Relaxed crystal structures

Nb12Ge3Sb (Fm-3), relaxed in r2SCAN:
{"group": "Fm-3", "cell": {"a": 10.366}, "sites": [["Nb", "48h", 0, 0.2555, 0.1249], ["Sb", "4a", 0, 0, 0], ["Ge", "4b", 0.5, 0.5, 0.5], ["Ge", "8c", 0.25, 0.25, 0.25]]}

Nb12GaGe3 (Fm-3), relaxed in r2SCAN:
{"group": "Fm-3", "cell": {"a": 10.301}, "sites": [["Nb", "48h", 0, 0.2512, 0.126], ["Ga", "4a", 0, 0, 0], ["Ge", "4b", 0.5, 0.5, 0.5], ["Ge", "8c", 0.25, 0.25, 0.25]]}

Nb12RhGe3 (Fm-3), relaxed in r2SCAN:
{"group": "Fm-3", "cell": {"a": 10.287}, "sites": [["Nb", "48h", 0, 0.2535, 0.1253], ["Rh", "4a", 0, 0, 0], ["Ge", "4b", 0.5, 0.5, 0.5], ["Ge", "8c", 0.25, 0.25, 0.25]]}

Nb9Ge2Sb (P-3c1), relaxed in r2SCAN:
{"group": "P-3c1", "cell": {"a": 7.355, "c": 8.979}, "sites": [["Nb", "6f", 0.7376, 0, 0.25], ["Nb", "12g", 0.6603, 0.5758, 0.0865], ["Sb", "2b", 0, 0, 0], ["Ge", "4d", "1/3", "2/3", 0.1627]]}

Nb12PtGe3 (Fm-3), relaxed in r2SCAN:
{"group": "Fm-3", "cell": {"a": 10.301}, "sites": [["Nb", "48h", 0, 0.254, 0.1257], ["Pt", "4a", 0, 0, 0], ["Ge", "4b", 0.5, 0.5, 0.5], ["Ge", "8c", 0.25, 0.25, 0.25]]}

Nb12Ge3Sb (Cmmm), relaxed in r2SCAN:
{"group": "Cmmm", "cell": {"a": 10.35, "b": 10.361, "c": 5.194}, "sites": [["Nb", "4h", 0.127, 0, 0.5], ["Nb", "4h", 0.3771, 0, 0.5], ["Nb", "8p", 0.2553, 0.1267, 0], ["Nb", "8n", 0, 0.2545, 0.2502], ["Sb", "2a", 0, 0, 0], ["Ge", "2b", 0.5, 0, 0], ["Ge", "4f", 0.25, 0.25, 0.5]]}

Nb12SnGe3 (Fm-3), relaxed in r2SCAN:
{"group": "Fm-3", "cell": {"a": 10.377}, "sites": [["Nb", "48h", 0, 0.2562, 0.1252], ["Sn", "4a", 0, 0, 0], ["Ge", "4b", 0.5, 0.5, 0.5], ["Ge", "8c", 0.25, 0.25, 0.25]]}

Nb12SnGe3 (Fm-3), relaxed in LDA:
{"group": "Fm-3", "cell": {"a": 10.217}, "sites": [["Nb", "48h", 0, 0.2558, 0.1265], ["Sn", "4a", 0, 0, 0], ["Ge", "4b", 0.5, 0.5, 0.5], ["Ge", "8c", 0.25, 0.25, 0.25]]}

Nb12SnGe3 (P-1), relaxed in r2SCAN:
{"group": "P-1", "cell": {"a": 10.456, "b": 10.321, "c": 5.337, "alpha": 89.68, "beta": 89.94, "gamma": 90.16}, "sites": [["Nb", "2i", 0.0377, 0.5481, 0.2319], ["Nb", "2i", 0.463, 0.9387, 0.2322], ["Nb", "2i", 0.4398, 0.5369, 0.7357], ["Nb", "2i", 0.0661, 0.9633, 0.7393], ["Nb", "2i", 0.1063, 0.2281, 0.0309], ["Nb", "2i", 0.4013, 0.2685, 0.0324], ["Nb", "2i", 0.7525, 0.5944, 0.5347], ["Nb", "2i", 0.7223, 0.9002, 0.5339], ["Nb", "2i", 0.1618, 0.6646, 0.7218], ["Nb", "2i", 0.3477, 0.8337, 0.713], ["Nb", "2i", 0.3325, 0.6528, 0.2114], ["Nb", "2i", 0.1699, 0.8491, 0.2073], ["Sn", "2i", 0.0476, 0.2291, 0.5321], ["Ge", "2i", 0.459, 0.2789, 0.5371], ["Ge", "2i", 0.7765, 0.5491, 0.0372], ["Ge", "2i", 0.7171, 0.9535, 0.0376]]}

Nb12SnGe3 (R-3c), relaxed in r2SCAN:
{"group": "R-3c", "cell": {"a": 14.68, "c": 8.98}, "sites": [["Nb", "18e", 0.132, 0, 0.25], ["Nb", "18e", 0.6237, 0, 0.25], ["Nb", "36f", 0.1701, 0.2123, 0.0874], ["Sn", "6b", 0, 0, 0], ["Ge", "18d", 0.5, 0, 0]]}

Nb13Ge3 (Fm-3), relaxed in r2SCAN:
{"group": "Fm-3", "cell": {"a": 10.351}, "sites": [["Nb", "48h", 0, 0.2539, 0.1239], ["Nb", "4a", 0, 0, 0], ["Ge", "4b", 0.5, 0.5, 0.5], ["Ge", "8c", 0.25, 0.25, 0.25]]}

Nb19Ge5 (Pmmm), relaxed in r2SCAN:
{"group": "Pmmm", "cell": {"a": 5.158, "b": 5.188, "c": 15.465}, "sites": [["Nb", "1a", 0, 0, 0], ["Nb", "2k", 0.2469, 0.5, 0], ["Nb", "2n", 0, 0.2514, 0.5], ["Nb", "2s", 0.5, 0, 0.0838], ["Nb", "2s", 0.5, 0, 0.2506], ["Nb", "2s", 0.5, 0, 0.4176], ["Nb", "4u", 0, 0.2462, 0.1693], ["Nb", "4x", 0.2453, 0.5, 0.3353], ["Ge", "1h", 0.5, 0.5, 0.5], ["Ge", "2q", 0, 0, 0.3352], ["Ge", "2t", 0.5, 0.5, 0.1688]]}

Nb19Ge5 (P-3), relaxed in r2SCAN:
{"group": "P-3", "cell": {"a": 7.308, "c": 8.931}, "sites": [["Nb", "1a", 0, 0, 0], ["Nb", "6g", 0.9947, 0.7453, 0.2533], ["Nb", "6g", 0.6641, 0.5771, 0.0873], ["Nb", "6g", 0.4147, 0.3354, 0.5847], ["Ge", "1b", 0, 0, 0.5], ["Ge", "2d", "1/3", "2/3", 0.168], ["Ge", "2d", "1/3", "2/3", 0.6608]]}

Nb19Ge5 (P2/m), relaxed in r2SCAN:
{"group": "P2/m", "cell": {"a": 7.306, "b": 5.173, "c": 11.559, "beta": 108.73}, "sites": [["Nb", "1a", 0, 0, 0], ["Nb", "2n", 0.1649, 0.5, 0.0834], ["Nb", "2n", 0.5002, 0.5, 0.2528], ["Nb", "2n", 0.8336, 0.5, 0.4179], ["Nb", "2m", 0.2565, 0, 0.2522], ["Nb", "2m", 0.4237, 0, 0.0875], ["Nb", "2m", 0.9198, 0, 0.5855], ["Nb", "4o", 0.8324, 0.2455, 0.169], ["Nb", "2l", 0.5, 0.2478, 0.5], ["Ge", "2m", 0.6691, 0, 0.337], ["Ge", "2n", 0.1671, 0.5, 0.3347], ["Ge", "1e", 0.5, 0.5, 0]]}
